Relaxed crystal structures

ZnAlON (P3m1), relaxed in r2SCAN+rVV10:
{"group": "P3m1", "cell": {"a": 3.129, "c": 5.145}, "sites": [["Al", "1b", "1/3", "2/3", 0], ["O", "1b", "1/3", "2/3", 0.3516], ["Zn", "1c", "2/3", "1/3", 0.5168], ["N", "1c", "2/3", "1/3", 0.8983]]}

YAlCO (P63mc), relaxed in r2SCAN+rVV10:
{"group": "P6_3mc", "cell": {"a": 3.434, "c": 10.423}, "sites": [["Y", "2b", "1/3", "2/3", 0], ["Al", "2a", 0, 0, 0.2211], ["C", "2b", "1/3", "2/3", 0.6505], ["O", "2a", 0, 0, 0.3932]]}

YAlCO (R-3m), relaxed in r2SCAN+rVV10:
{"group": "R-3m", "cell": {"a": 3.57, "c": 28.285}, "sites": [["Y", "6c", 0, 0, 0.3873], ["Al", "6c", 0, 0, 0.1958], ["C", "6c", 0, 0, 0.1213], ["O", "6c", 0, 0, 0.3024]]}
